Relaxed structures from a DFT study of W at the (11-24)[1-100] symmetric tilt grain boundary in hcp Ru

They can include metastable forms and reference structures, such as a clean host or a free molecule. Learned potentials proposed many of the starting structures, and made any amorphous part.

A periodic cell (119 Ru and 1 W atoms), relaxed in r2SCAN with the first 20 atoms held:
120
Lattice="4.6836 -6.8859 0 4.6836 6.8859 0 0 0 25.7668" pbc="T T T"
Ru 4.286 -2.728 0
Ru 2.739 0.715 0
Ru 7.423 0.715 0
Ru 4.286 4.158 0
Ru 5.076 -5.179 1.162
Ru 1.949 -1.736 1.162
Ru 6.634 -1.736 1.162
Ru 5.076 1.707 1.162
Ru 4.274 -0.718 1.78
Ru 2.751 2.725 1.78
Ru 7.434 2.725 1.78
Ru 4.275 6.168 1.78
Ru 4.274 -0.718 23.987
Ru 2.751 2.725 23.987
Ru 7.434 2.725 23.987
Ru 4.275 6.168 23.987
Ru 5.076 -5.179 24.605
Ru 1.949 -1.736 24.605
Ru 6.634 -1.736 24.605
Ru 5.076 1.707 24.605
Ru 5.043 -3.053 2.613
Ru 1.981 0.389 2.615
Ru 6.665 0.389 2.616
Ru 5.043 3.833 2.614
Ru 4.253 -5.439 3.557
Ru 2.769 -1.994 3.558
Ru 7.454 -1.995 3.558
Ru 4.256 1.448 3.557
Ru 5.072 -0.929 4.334
Ru 1.951 2.513 4.33
Ru 6.637 2.513 4.333
Ru 5.073 5.955 4.335
Ru 4.299 -3.314 5.184
Ru 2.725 0.127 5.184
Ru 7.409 0.123 5.189
Ru 4.299 3.57 5.185
Ru 5.078 -5.686 6.003
Ru 1.945 -2.245 6.003
Ru 6.628 -2.247 6.005
Ru 5.077 1.197 6.007
Ru 4.287 -1.195 6.872
Ru 2.741 2.251 6.861
Ru 7.421 2.252 6.873
Ru 4.292 5.692 6.87
Ru 5.064 -3.564 7.687
Ru 1.958 -0.123 7.691
Ru 6.641 -0.126 7.691
Ru 5.067 3.315 7.68
Ru 4.295 -5.956 8.543
Ru 2.726 -2.52 8.542
Ru 7.414 -2.516 8.54
Ru 4.292 0.934 8.548
Ru 5.105 -1.44 9.319
Ru 1.909 1.994 9.325
Ru 6.598 1.997 9.316
Ru 5.104 5.455 9.324
Ru 4.319 -3.831 10.267
Ru 2.717 -0.398 10.261
Ru 7.398 -0.376 10.257
Ru 4.334 3.064 10.251
Ru 5.053 -6.187 11.095
Ru 1.928 -2.726 11.11
Ru 6.606 -2.706 11.092
Ru 5.094 0.695 11.089
Ru 4.288 -1.715 11.726
Ru 7.406 1.747 11.724
W 2.701 1.77 11.719
Ru 4.284 5.167 11.723
Ru 5.092 -4.162 12.888
Ru 1.947 -0.711 12.9
Ru 6.631 -0.721 12.892
Ru 5.071 2.718 12.898
Ru 7.424 1.721 14.048
Ru 4.292 5.169 14.049
Ru 4.292 -1.714 14.051
Ru 2.739 1.715 14.082
Ru 5.089 -6.183 14.675
Ru 1.939 -2.739 14.673
Ru 6.622 -2.73 14.669
Ru 5.098 0.707 14.666
Ru 4.327 -3.843 15.508
Ru 2.7 -0.41 15.519
Ru 7.391 -0.398 15.511
Ru 4.336 3.05 15.514
Ru 5.114 -1.454 16.448
Ru 6.601 1.987 16.445
Ru 5.112 5.432 16.449
Ru 1.908 1.994 16.462
Ru 4.296 -5.964 17.227
Ru 2.731 -2.522 17.227
Ru 7.415 -2.521 17.225
Ru 4.296 0.924 17.225
Ru 5.066 -3.576 18.079
Ru 1.96 -0.134 18.081
Ru 6.643 -0.135 18.077
Ru 5.069 3.309 18.079
Ru 4.29 -1.204 18.897
Ru 2.738 2.238 18.902
Ru 7.421 2.238 18.898
Ru 4.29 5.681 18.897
Ru 5.08 -5.694 19.765
Ru 1.949 -2.251 19.764
Ru 6.632 -2.251 19.763
Ru 5.08 1.192 19.763
Ru 4.303 -3.323 20.582
Ru 2.725 0.121 20.582
Ru 7.409 0.121 20.582
Ru 4.303 3.564 20.584
Ru 5.074 -0.935 21.434
Ru 1.954 2.509 21.434
Ru 6.637 2.509 21.435
Ru 5.074 5.951 21.434
Ru 4.256 -5.443 22.21
Ru 2.771 -1.999 22.211
Ru 7.454 -1.999 22.21
Ru 4.257 1.443 22.209
Ru 5.045 -3.055 23.152
Ru 1.981 0.388 23.153
Ru 6.665 0.388 23.153
Ru 5.046 3.83 23.152

A periodic cell (119 Ru and 1 W atoms), relaxed in r2SCAN with the first 20 atoms held:
120
Lattice="4.6836 -6.8859 0 4.6836 6.8859 0 0 0 25.7668" pbc="T T T"
Ru 4.286 -2.728 0
Ru 2.739 0.715 0
Ru 7.423 0.715 0
Ru 4.286 4.158 0
Ru 5.076 -5.179 1.162
Ru 1.949 -1.736 1.162
Ru 6.634 -1.736 1.162
Ru 5.076 1.707 1.162
Ru 4.274 -0.718 1.78
Ru 2.751 2.725 1.78
Ru 7.434 2.725 1.78
Ru 4.275 6.168 1.78
Ru 4.274 -0.718 23.987
Ru 2.751 2.725 23.987
Ru 7.434 2.725 23.987
Ru 4.275 6.168 23.987
Ru 5.076 -5.179 24.605
Ru 1.949 -1.736 24.605
Ru 6.634 -1.736 24.605
Ru 5.076 1.707 24.605
Ru 5.044 -3.055 2.613
Ru 1.98 0.39 2.614
Ru 6.664 0.39 2.616
Ru 5.045 3.827 2.617
Ru 4.256 -5.441 3.555
Ru 2.771 -1.993 3.559
Ru 7.452 -1.996 3.561
Ru 4.255 1.445 3.559
Ru 5.078 -0.933 4.33
Ru 1.954 2.51 4.335
Ru 6.637 2.511 4.337
Ru 5.072 5.956 4.337
Ru 4.3 -3.318 5.186
Ru 2.72 0.128 5.184
Ru 7.41 0.121 5.178
Ru 4.301 3.563 5.189
Ru 5.077 -5.698 6.001
Ru 1.948 -2.248 6.007
Ru 6.628 -2.247 6.012
Ru 5.08 1.182 6.015
Ru 4.283 -1.202 6.865
Ru 2.73 2.246 6.87
Ru 7.418 2.256 6.877
Ru 4.288 5.684 6.874
Ru 5.078 -3.584 7.692
Ru 1.958 -0.131 7.695
Ru 6.65 -0.128 7.696
Ru 5.079 3.317 7.688
Ru 7.422 -2.532 8.544
Ru 4.289 0.943 8.549
Ru 4.293 -5.96 8.55
Ru 2.72 -2.517 8.552
W 5.12 -1.437 9.338
Ru 1.915 1.987 9.327
Ru 6.596 1.991 9.333
Ru 5.111 5.435 9.325
Ru 4.314 -3.855 10.27
Ru 2.695 -0.398 10.27
Ru 7.393 -0.38 10.283
Ru 4.321 3.045 10.275
Ru 5.097 -6.178 11.127
Ru 1.933 -2.734 11.11
Ru 6.629 -2.739 11.136
Ru 5.097 0.708 11.127
Ru 4.283 -1.725 11.734
Ru 2.735 1.721 11.725
Ru 7.418 1.731 11.736
Ru 4.294 5.173 11.723
Ru 5.084 -4.16 12.875
Ru 1.942 -0.713 12.892
Ru 6.628 -0.723 12.894
Ru 5.08 2.736 12.901
Ru 4.296 5.178 14.049
Ru 4.297 -1.706 14.066
Ru 2.737 1.735 14.052
Ru 7.418 1.734 14.056
Ru 5.093 -6.168 14.669
Ru 1.937 -2.726 14.665
Ru 6.621 -2.729 14.665
Ru 5.092 0.719 14.664
Ru 4.326 -3.834 15.506
Ru 2.702 -0.389 15.507
Ru 7.389 -0.391 15.505
Ru 4.325 3.054 15.509
Ru 5.113 -1.452 16.445
Ru 1.914 1.994 16.447
Ru 6.596 1.993 16.448
Ru 5.113 5.438 16.446
Ru 4.295 -5.956 17.224
Ru 2.731 -2.515 17.224
Ru 7.414 -2.514 17.224
Ru 4.295 0.93 17.223
Ru 5.067 -3.57 18.076
Ru 1.961 -0.128 18.075
Ru 6.644 -0.128 18.075
Ru 5.067 3.316 18.076
Ru 4.29 -1.198 18.895
Ru 2.737 2.245 18.896
Ru 7.42 2.246 18.896
Ru 4.289 5.688 18.895
Ru 5.079 -5.69 19.761
Ru 1.948 -2.246 19.761
Ru 6.632 -2.246 19.761
Ru 5.079 1.196 19.761
Ru 4.302 -3.318 20.581
Ru 2.725 0.125 20.581
Ru 7.408 0.125 20.58
Ru 4.302 3.568 20.581
Ru 5.074 -0.932 21.433
Ru 1.954 2.511 21.432
Ru 6.637 2.511 21.432
Ru 5.073 5.954 21.433
Ru 4.256 -5.44 22.209
Ru 2.771 -1.997 22.21
Ru 7.454 -1.997 22.209
Ru 4.256 1.446 22.209
Ru 5.045 -3.055 23.151
Ru 1.981 0.389 23.151
Ru 6.665 0.389 23.151
Ru 5.045 3.831 23.15

A periodic cell (119 Ru and 1 W atoms), relaxed in r2SCAN with the first 20 atoms held:
120
Lattice="4.6836 -6.8859 0 4.6836 6.8859 0 0 0 25.7668" pbc="T T T"
Ru 4.286 -2.728 0
Ru 2.739 0.715 0
Ru 7.423 0.715 0
Ru 4.286 4.158 0
Ru 5.076 -5.179 1.162
Ru 1.949 -1.736 1.162
Ru 6.634 -1.736 1.162
Ru 5.076 1.707 1.162
Ru 4.274 -0.718 1.78
Ru 2.751 2.725 1.78
Ru 7.434 2.725 1.78
Ru 4.275 6.168 1.78
Ru 4.274 -0.718 23.987
Ru 2.751 2.725 23.987
Ru 7.434 2.725 23.987
Ru 4.275 6.168 23.987
Ru 5.076 -5.179 24.605
Ru 1.949 -1.736 24.605
Ru 6.634 -1.736 24.605
Ru 5.076 1.707 24.605
Ru 5.045 -3.055 2.617
Ru 1.983 0.39 2.616
Ru 6.666 0.389 2.616
Ru 5.044 3.833 2.616
Ru 4.257 -5.439 3.559
Ru 2.77 -1.996 3.559
Ru 7.456 -1.996 3.558
Ru 4.259 1.447 3.558
Ru 5.076 -0.935 4.339
Ru 1.957 2.51 4.336
Ru 6.64 2.506 4.341
Ru 5.077 5.954 4.333
Ru 4.305 -3.318 5.191
Ru 2.73 0.124 5.185
Ru 7.41 0.121 5.191
Ru 4.304 3.569 5.19
Ru 5.082 -5.692 6.008
Ru 1.949 -2.247 6.008
Ru 6.632 -2.248 6.006
Ru 5.084 1.195 6.009
Ru 4.298 -1.196 6.87
Ru 2.738 2.245 6.877
Ru 7.426 2.244 6.868
Ru 4.298 5.691 6.869
Ru 5.078 -3.568 7.698
Ru 1.963 -0.132 7.689
Ru 6.647 -0.14 7.707
Ru 5.073 3.312 7.697
Ru 4.303 -5.953 8.539
Ru 2.741 -2.516 8.544
Ru 4.306 0.941 8.537
Ru 7.416 -2.52 8.554
Ru 5.118 -1.452 9.329
Ru 1.916 1.99 9.335
Ru 6.605 1.998 9.313
Ru 5.118 5.435 9.318
Ru 2.701 -0.399 10.241
Ru 4.342 -3.835 10.263
Ru 7.398 -0.387 10.259
Ru 4.333 3.052 10.263
Ru 5.098 -6.169 11.109
Ru 1.94 -2.733 11.103
Ru 5.107 0.705 11.101
W 6.643 -2.761 11.239
Ru 4.272 -1.686 11.728
Ru 2.758 1.688 11.726
Ru 7.417 1.742 11.718
Ru 4.332 5.194 11.718
Ru 5.072 -4.177 12.884
Ru 1.943 -0.722 12.897
Ru 6.619 -0.69 12.89
Ru 5.074 2.726 12.876
Ru 7.405 1.742 14.048
Ru 4.278 5.171 14.05
Ru 4.284 -1.715 14.052
Ru 2.722 1.734 14.052
Ru 6.61 -2.731 14.65
Ru 5.084 -6.18 14.67
Ru 1.925 -2.727 14.667
Ru 5.082 0.716 14.673
Ru 4.317 -3.838 15.504
Ru 2.698 -0.39 15.503
Ru 7.379 -0.389 15.507
Ru 4.314 3.051 15.508
Ru 5.106 -1.448 16.445
Ru 1.907 1.995 16.448
Ru 6.591 1.992 16.446
Ru 5.106 5.436 16.444
Ru 4.288 -5.958 17.223
Ru 2.726 -2.515 17.223
Ru 7.407 -2.515 17.222
Ru 4.288 0.928 17.224
Ru 5.06 -3.57 18.074
Ru 1.953 -0.129 18.075
Ru 6.637 -0.129 18.076
Ru 5.06 3.316 18.074
Ru 4.284 -1.199 18.894
Ru 2.73 2.244 18.895
Ru 7.414 2.244 18.895
Ru 4.284 5.686 18.894
Ru 5.074 -5.691 19.76
Ru 1.944 -2.248 19.76
Ru 6.627 -2.247 19.761
Ru 5.074 1.196 19.76
Ru 4.299 -3.319 20.58
Ru 2.721 0.124 20.579
Ru 7.404 0.124 20.58
Ru 4.298 3.567 20.579
Ru 5.07 -0.932 21.432
Ru 1.95 2.511 21.432
Ru 6.634 2.511 21.433
Ru 5.07 5.954 21.432
Ru 4.253 -5.44 22.208
Ru 2.768 -1.997 22.209
Ru 7.452 -1.997 22.209
Ru 4.253 1.446 22.208
Ru 5.044 -3.054 23.151
Ru 1.98 0.388 23.151
Ru 6.664 0.389 23.151
Ru 5.043 3.832 23.151

A periodic cell (119 Ru and 1 W atoms), relaxed in r2SCAN with the first 20 atoms held:
120
Lattice="4.6836 -6.8859 0 4.6836 6.8859 0 0 0 25.7668" pbc="T T T"
Ru 4.286 -2.728 0
Ru 2.739 0.715 0
Ru 7.423 0.715 0
Ru 4.286 4.158 0
Ru 5.076 -5.179 1.162
Ru 1.949 -1.736 1.162
Ru 6.634 -1.736 1.162
Ru 5.076 1.707 1.162
Ru 4.274 -0.718 1.78
Ru 2.751 2.725 1.78
Ru 7.434 2.725 1.78
Ru 4.275 6.168 1.78
Ru 4.274 -0.718 23.987
Ru 2.751 2.725 23.987
Ru 7.434 2.725 23.987
Ru 4.275 6.168 23.987
Ru 5.076 -5.179 24.605
Ru 1.949 -1.736 24.605
Ru 6.634 -1.736 24.605
Ru 5.076 1.707 24.605
Ru 5.045 -3.053 2.615
Ru 1.982 0.39 2.615
Ru 6.665 0.39 2.613
Ru 5.043 3.833 2.615
Ru 4.256 -5.436 3.558
Ru 2.771 -1.998 3.56
Ru 7.455 -1.996 3.558
Ru 4.254 1.449 3.556
Ru 5.074 -0.928 4.333
Ru 1.954 2.512 4.332
Ru 6.638 2.512 4.335
Ru 5.073 5.956 4.334
Ru 4.301 -3.314 5.19
Ru 2.726 0.128 5.188
Ru 7.413 0.127 5.181
Ru 4.301 3.571 5.189
Ru 5.08 -5.687 6.001
Ru 1.947 -2.245 6.004
Ru 6.632 -2.244 6.007
Ru 5.078 1.203 6.002
Ru 4.293 -1.193 6.872
Ru 2.735 2.243 6.872
Ru 7.423 2.24 6.877
Ru 4.288 5.694 6.874
Ru 5.071 -3.559 7.692
Ru 1.96 -0.126 7.691
Ru 6.641 -0.123 7.688
Ru 5.067 3.324 7.688
Ru 2.739 -2.514 8.536
Ru 7.422 -2.519 8.54
Ru 4.299 0.936 8.547
Ru 4.3 -5.953 8.553
Ru 5.099 -1.44 9.328
Ru 1.917 1.996 9.328
Ru 6.594 2.013 9.317
Ru 5.118 5.438 9.318
Ru 4.331 -3.831 10.27
Ru 2.714 -0.387 10.268
W 7.402 -0.396 10.291
Ru 4.327 3.06 10.274
Ru 5.106 -6.163 11.115
Ru 1.941 -2.725 11.095
Ru 6.615 -2.735 11.108
Ru 5.084 0.707 11.101
Ru 4.301 -1.71 11.728
Ru 2.743 1.73 11.73
Ru 7.423 1.757 11.727
Ru 4.323 5.17 11.734
Ru 5.085 -4.173 12.895
Ru 1.953 -0.726 12.894
Ru 6.625 -0.711 12.928
Ru 5.075 2.719 12.899
Ru 4.286 -1.725 14.054
Ru 2.736 1.72 14.056
Ru 7.42 1.711 14.054
Ru 4.28 5.166 14.058
Ru 5.091 -6.184 14.668
Ru 1.933 -2.742 14.665
Ru 6.616 -2.742 14.669
Ru 5.087 0.705 14.666
Ru 4.321 -3.847 15.508
Ru 2.7 -0.405 15.508
Ru 7.381 -0.404 15.516
Ru 4.323 3.042 15.512
Ru 5.11 -1.458 16.448
Ru 1.911 1.984 16.45
Ru 6.592 1.984 16.447
Ru 5.112 5.428 16.448
Ru 4.294 -5.965 17.226
Ru 2.729 -2.524 17.225
Ru 7.412 -2.524 17.227
Ru 4.292 0.921 17.226
Ru 5.065 -3.578 18.077
Ru 1.957 -0.136 18.078
Ru 6.64 -0.135 18.079
Ru 5.065 3.309 18.079
Ru 4.288 -1.206 18.896
Ru 2.734 2.237 18.897
Ru 7.418 2.237 18.896
Ru 4.288 5.68 18.896
Ru 5.077 -5.696 19.763
Ru 1.946 -2.253 19.763
Ru 6.629 -2.253 19.763
Ru 5.077 1.191 19.763
Ru 4.301 -3.324 20.581
Ru 2.723 0.119 20.582
Ru 7.407 0.119 20.582
Ru 4.3 3.562 20.582
Ru 5.072 -0.936 21.434
Ru 1.952 2.508 21.434
Ru 6.636 2.507 21.433
Ru 5.072 5.95 21.433
Ru 4.255 -5.443 22.209
Ru 2.77 -2 22.21
Ru 7.453 -2 22.21
Ru 4.255 1.442 22.21
Ru 5.045 -3.056 23.152
Ru 1.981 0.388 23.152
Ru 6.664 0.388 23.152
Ru 5.045 3.83 23.152

A periodic cell (119 Ru and 1 W atoms), relaxed in r2SCAN with the first 20 atoms held:
120
Lattice="4.6836 -6.8859 0 4.6836 6.8859 0 0 0 25.7668" pbc="T T T"
Ru 4.286 -2.728 0
Ru 2.739 0.715 0
Ru 7.423 0.715 0
Ru 4.286 4.158 0
Ru 5.076 -5.179 1.162
Ru 1.949 -1.736 1.162
Ru 6.634 -1.736 1.162
Ru 5.076 1.707 1.162
Ru 4.274 -0.718 1.78
Ru 2.751 2.725 1.78
Ru 7.434 2.725 1.78
Ru 4.275 6.168 1.78
Ru 4.274 -0.718 23.987
Ru 2.751 2.725 23.987
Ru 7.434 2.725 23.987
Ru 4.275 6.168 23.987
Ru 5.076 -5.179 24.605
Ru 1.949 -1.736 24.605
Ru 6.634 -1.736 24.605
Ru 5.076 1.707 24.605
Ru 5.044 -3.054 2.616
Ru 1.982 0.389 2.615
Ru 6.665 0.388 2.615
Ru 5.044 3.832 2.615
Ru 4.255 -5.439 3.557
Ru 2.771 -1.996 3.558
Ru 7.454 -1.996 3.558
Ru 4.255 1.446 3.557
Ru 5.073 -0.934 4.334
Ru 1.953 2.51 4.334
Ru 6.636 2.51 4.335
Ru 5.074 5.953 4.334
Ru 4.3 -3.318 5.188
Ru 2.726 0.122 5.188
Ru 7.41 0.124 5.183
Ru 4.3 3.567 5.187
Ru 5.08 -5.692 6.004
Ru 1.946 -2.252 6.008
Ru 6.63 -2.25 6.004
Ru 5.08 1.194 6.006
Ru 4.292 -1.2 6.877
Ru 2.736 2.243 6.868
Ru 7.422 2.243 6.871
Ru 4.289 5.687 6.872
Ru 5.07 -3.573 7.691
Ru 1.959 -0.127 7.692
Ru 6.637 -0.126 7.684
Ru 5.068 3.314 7.693
Ru 4.298 -5.954 8.54
Ru 2.731 -2.518 8.544
Ru 7.413 -2.513 8.54
Ru 4.294 0.93 8.533
Ru 5.116 -1.45 9.332
Ru 1.915 1.987 9.318
Ru 6.595 1.985 9.321
Ru 5.111 5.436 9.318
Ru 4.329 -3.835 10.256
Ru 2.702 -0.393 10.262
Ru 7.394 -0.393 10.253
Ru 4.322 3.053 10.265
Ru 5.088 -6.176 11.101
Ru 1.925 -2.732 11.098
Ru 6.614 -2.731 11.111
Ru 5.085 0.7 11.106
Ru 4.278 -1.719 11.72
Ru 2.731 1.729 11.718
Ru 7.417 1.745 11.718
Ru 4.296 5.174 11.72
Ru 5.075 -4.169 12.885
Ru 1.945 -0.719 12.884
W 6.622 -0.707 12.884
Ru 5.076 2.727 12.885
Ru 4.279 -1.719 14.047
Ru 2.735 1.728 14.049
Ru 7.421 1.745 14.049
Ru 4.297 5.174 14.046
Ru 5.088 -6.175 14.668
Ru 1.927 -2.732 14.669
Ru 6.617 -2.73 14.656
Ru 5.086 0.701 14.662
Ru 4.33 -3.834 15.512
Ru 2.704 -0.393 15.506
Ru 7.395 -0.392 15.515
Ru 4.323 3.054 15.503
Ru 5.117 -1.448 16.436
Ru 1.917 1.988 16.448
Ru 6.596 1.986 16.445
Ru 5.111 5.437 16.45
Ru 4.299 -5.953 17.228
Ru 2.731 -2.518 17.223
Ru 7.414 -2.512 17.228
Ru 4.295 0.931 17.235
Ru 5.069 -3.571 18.075
Ru 1.961 -0.126 18.075
Ru 6.639 -0.125 18.083
Ru 5.067 3.316 18.073
Ru 4.292 -1.2 18.89
Ru 2.736 2.244 18.898
Ru 7.422 2.244 18.896
Ru 4.289 5.688 18.896
Ru 5.08 -5.69 19.763
Ru 1.948 -2.251 19.759
Ru 6.632 -2.249 19.763
Ru 5.08 1.195 19.761
Ru 4.303 -3.318 20.581
Ru 2.725 0.123 20.58
Ru 7.409 0.124 20.585
Ru 4.302 3.567 20.582
Ru 5.073 -0.933 21.432
Ru 1.954 2.511 21.433
Ru 6.637 2.51 21.432
Ru 5.075 5.953 21.433
Ru 4.256 -5.44 22.21
Ru 2.771 -1.996 22.21
Ru 7.454 -1.996 22.21
Ru 4.256 1.445 22.209
Ru 5.045 -3.054 23.151
Ru 1.982 0.389 23.152
Ru 6.665 0.389 23.152
Ru 5.044 3.831 23.152

A periodic cell (120 Ru and 1 W atoms), relaxed in r2SCAN with the first 20 atoms held:
121
Lattice="4.6836 -6.8859 0 4.6836 6.8859 0 0 0 25.7668" pbc="T T T"
Ru 4.286 -2.728 0
Ru 2.739 0.715 0
Ru 7.423 0.715 0
Ru 4.286 4.158 0
Ru 5.076 -5.179 1.162
Ru 1.949 -1.736 1.162
Ru 6.634 -1.736 1.162
Ru 5.076 1.707 1.162
Ru 4.274 -0.718 1.78
Ru 2.751 2.725 1.78
Ru 7.434 2.725 1.78
Ru 4.275 6.168 1.78
Ru 4.274 -0.718 23.987
Ru 2.751 2.725 23.987
Ru 7.434 2.725 23.987
Ru 4.275 6.168 23.987
Ru 5.076 -5.179 24.605
Ru 1.949 -1.736 24.605
Ru 6.634 -1.736 24.605
Ru 5.076 1.707 24.605
Ru 5.043 -3.054 2.599
Ru 1.984 0.388 2.603
Ru 6.668 0.388 2.603
Ru 5.046 3.832 2.599
Ru 4.256 -5.438 3.536
Ru 2.772 -1.993 3.539
Ru 7.459 -1.996 3.538
Ru 4.258 1.448 3.537
Ru 5.079 -0.929 4.307
Ru 1.952 2.514 4.302
Ru 6.641 2.516 4.307
Ru 5.077 5.952 4.317
Ru 4.305 -3.317 5.147
Ru 2.727 0.127 5.153
Ru 7.418 0.119 5.158
Ru 4.306 3.567 5.154
Ru 5.088 -5.694 5.971
Ru 1.952 -2.248 5.977
Ru 6.634 -2.245 5.972
Ru 5.089 1.194 5.968
Ru 4.301 -1.195 6.813
Ru 7.437 2.247 6.82
Ru 2.742 2.264 6.803
Ru 4.3 5.686 6.836
Ru 5.071 -3.576 7.629
Ru 6.648 -0.125 7.64
Ru 5.078 3.312 7.636
Ru 1.968 -0.124 7.658
Ru 4.281 0.927 8.45
Ru 4.307 -5.974 8.489
Ru 2.748 -2.487 8.491
Ru 7.421 -2.518 8.495
Ru 6.661 2.041 9.242
Ru 5.094 -1.448 9.254
Ru 1.917 1.98 9.251
Ru 5.122 5.442 9.298
Ru 4.322 -3.872 10.175
Ru 2.726 -0.398 10.244
Ru 7.429 -0.355 10.19
Ru 4.333 3.06 10.181
Ru 5.188 0.67 10.791
Ru 5.047 -6.232 11.036
Ru 6.598 -2.658 11.03
Ru 1.914 -2.757 11.067
Ru 4.305 -1.848 11.691
Ru 7.415 1.742 11.709
W 2.546 1.916 11.666
Ru 4.262 5.142 11.709
Ru 4.119 0.362 12.84
Ru 5.014 -4.152 12.908
Ru 1.881 -0.774 12.93
Ru 6.61 -0.745 12.91
Ru 5.09 2.78 12.889
Ru 4.281 -1.822 14.101
Ru 7.396 1.715 14.063
Ru 2.592 1.812 14.122
Ru 4.245 5.125 14.075
Ru 5.043 -6.228 14.745
Ru 1.899 -2.771 14.715
Ru 6.59 -2.717 14.734
Ru 5.146 0.657 14.947
Ru 4.297 -3.887 15.594
Ru 2.687 -0.416 15.566
Ru 7.396 -0.39 15.573
Ru 4.306 3.037 15.591
Ru 5.084 -1.466 16.507
Ru 1.882 1.972 16.523
Ru 6.634 2.018 16.522
Ru 5.095 5.416 16.48
Ru 4.284 -5.987 17.279
Ru 2.727 -2.505 17.283
Ru 7.398 -2.535 17.269
Ru 4.269 0.909 17.318
Ru 5.055 -3.593 18.137
Ru 1.949 -0.144 18.121
Ru 6.631 -0.141 18.127
Ru 5.061 3.302 18.125
Ru 7.418 2.23 18.95
Ru 4.279 5.671 18.935
Ru 4.285 -1.211 18.951
Ru 2.721 2.242 18.956
Ru 5.073 -5.704 19.798
Ru 1.941 -2.258 19.793
Ru 6.623 -2.256 19.795
Ru 5.076 1.184 19.803
Ru 4.296 -3.329 20.62
Ru 2.717 0.117 20.615
Ru 7.405 0.113 20.612
Ru 4.297 3.556 20.613
Ru 5.07 -0.936 21.461
Ru 1.946 2.505 21.463
Ru 6.631 2.508 21.462
Ru 5.068 5.947 21.452
Ru 4.251 -5.444 22.232
Ru 2.767 -2.001 22.229
Ru 7.453 -2.003 22.229
Ru 4.251 1.442 22.23
Ru 5.042 -3.057 23.166
Ru 1.979 0.386 23.165
Ru 6.665 0.386 23.166
Ru 5.044 3.829 23.167

A slab (119 Ru and 1 W atoms, net moment 6.6 μB), relaxed in r2SCAN with the first 20 atoms held:
120
Lattice="4.6836 -6.8859 0 4.6836 6.8859 0 0 0 37.31" pbc="T T F"
Ru 4.282 -0.715 16.455
Ru 2.748 2.728 16.455
Ru 7.431 2.728 16.455
Ru 4.282 6.171 16.455
Ru 5.079 -5.176 17.073
Ru 1.951 -1.733 17.073
Ru 6.635 -1.733 17.073
Ru 5.079 1.71 17.073
Ru 4.288 -2.728 18.237
Ru 2.741 0.715 18.237
Ru 7.425 0.715 18.237
Ru 4.289 4.158 18.237
Ru 5.077 -5.18 19.399
Ru 1.953 -1.737 19.399
Ru 6.638 -1.737 19.399
Ru 5.076 1.706 19.399
Ru 4.279 -0.718 20.015
Ru 2.751 2.725 20.015
Ru 7.434 2.725 20.015
Ru 4.279 6.168 20.015
Ru 4.287 -1.722 6.493
Ru 2.744 1.72 6.493
Ru 7.427 1.72 6.493
Ru 4.287 5.163 6.493
Ru 5.06 -6.206 7.266
Ru 1.97 -2.763 7.266
Ru 6.654 -2.763 7.266
Ru 5.059 0.68 7.266
Ru 4.314 -3.807 7.983
Ru 2.715 -0.365 7.982
Ru 7.399 -0.365 7.982
Ru 4.314 3.079 7.983
Ru 5.087 -1.439 8.863
Ru 1.944 2.005 8.863
Ru 6.628 2.004 8.863
Ru 5.087 5.447 8.863
Ru 4.294 -5.95 9.701
Ru 2.736 -2.508 9.701
Ru 7.42 -2.508 9.701
Ru 4.294 0.935 9.701
Ru 5.073 -3.574 10.541
Ru 1.957 -0.13 10.541
Ru 6.641 -0.13 10.541
Ru 5.073 3.312 10.541
Ru 4.295 -1.191 11.364
Ru 2.735 2.251 11.364
Ru 7.418 2.251 11.364
Ru 4.295 5.694 11.364
Ru 5.087 -5.691 12.215
Ru 1.944 -2.248 12.215
Ru 6.628 -2.248 12.215
Ru 5.087 1.194 12.215
Ru 4.302 -3.312 13.053
Ru 2.728 0.131 13.053
Ru 7.412 0.132 13.053
Ru 4.302 3.574 13.053
Ru 5.075 -0.923 13.898
Ru 1.955 2.52 13.898
Ru 6.639 2.52 13.898
Ru 5.075 5.963 13.898
Ru 4.259 -5.429 14.676
Ru 2.771 -1.987 14.676
Ru 7.455 -1.987 14.677
Ru 4.259 1.457 14.676
Ru 5.048 -3.056 15.612
Ru 1.982 0.387 15.612
Ru 6.666 0.386 15.612
Ru 5.048 3.83 15.612
Ru 5.046 -3.054 20.855
Ru 1.984 0.389 20.855
Ru 6.668 0.388 20.855
Ru 5.046 3.833 20.856
Ru 4.258 -5.435 21.797
Ru 2.769 -1.993 21.796
Ru 7.455 -1.993 21.795
Ru 4.26 1.45 21.797
Ru 5.076 -0.933 22.58
Ru 1.956 2.511 22.578
Ru 6.639 2.508 22.583
Ru 5.075 5.956 22.574
Ru 4.304 -3.318 23.427
Ru 2.726 0.126 23.424
Ru 7.408 0.123 23.429
Ru 4.305 3.572 23.428
Ru 5.083 -5.683 24.248
Ru 1.944 -2.237 24.244
Ru 6.627 -2.24 24.24
Ru 5.083 1.204 24.248
Ru 4.296 -1.195 25.104
Ru 2.733 2.246 25.115
Ru 7.418 2.246 25.109
Ru 4.299 5.698 25.104
Ru 5.082 -3.573 25.941
Ru 1.954 -0.141 25.936
Ru 6.633 -0.146 25.945
Ru 5.076 3.313 25.94
Ru 4.304 -5.947 26.772
Ru 2.733 -2.514 26.77
Ru 7.409 -2.517 26.771
Ru 4.302 0.946 26.772
Ru 5.07 -1.44 27.612
Ru 1.938 1.985 27.61
Ru 6.629 2 27.594
Ru 5.077 5.449 27.608
Ru 7.428 -0.368 28.434
Ru 4.278 -3.839 28.46
Ru 2.739 -0.39 28.454
Ru 4.307 3.055 28.462
Ru 5.06 -6.172 29.343
Ru 1.959 -2.75 29.307
Ru 5.079 0.684 29.327
W 6.64 -2.784 29.353
Ru 7.388 1.736 30.031
Ru 4.294 -1.664 30.095
Ru 2.739 1.725 30.064
Ru 4.305 5.205 30.073
Ru 5.095 -4.046 30.84
Ru 6.662 -0.753 30.83
Ru 1.936 -0.701 30.823
Ru 5.071 2.792 30.826
